Relaxed surfaces of ScN3HfTi (P3m1)

Miller indices refer to the conventional cell with roughly a = 3.1 Å, c = 7.7 Å. A slab's termination, or an adsorbate's site, needn't be the most stable one. Unless it was free, the lattice is the bulk crystal's, which may come from another functional.

A (10-12) slab (5 Hf, 15 N, 5 Sc and 5 Ti atoms), relaxed in r2SCAN with the first 6 atoms held:
30
Lattice="3.1348 0 0 0 9.3564 0 0 0 23.9253" pbc="T T F"
N 1.567 4.627 11.926
Sc 0 6.181 11.922
Hf 0 0.053 12
N 1.567 1.617 12.003
Ti 0 3.126 11.968
N 1.567 7.824 11.982
N 1.567 1.632 7.522
N 1.567 4.759 7.533
N 1.567 7.732 7.548
Hf 0 3.225 7.638
Sc 0 9.306 7.556
Ti 0 6.241 7.742
N 0 0.042 9.739
N 0 6.2 9.73
Hf 1.567 1.622 9.783
N 0 3.192 9.751
Ti 1.567 4.69 9.784
Sc 1.567 7.778 9.762
Sc 1.567 4.591 14.118
N 0 0.053 14.19
Ti 1.567 1.535 14.174
N 0 3.052 14.163
Hf 1.567 7.848 14.19
N 0 6.236 14.252
Ti 0 0.028 16.203
Sc 0 3.033 16.323
N 1.567 1.483 16.356
N 1.567 4.707 16.433
Hf 0 6.24 16.354
N 1.567 7.817 16.443
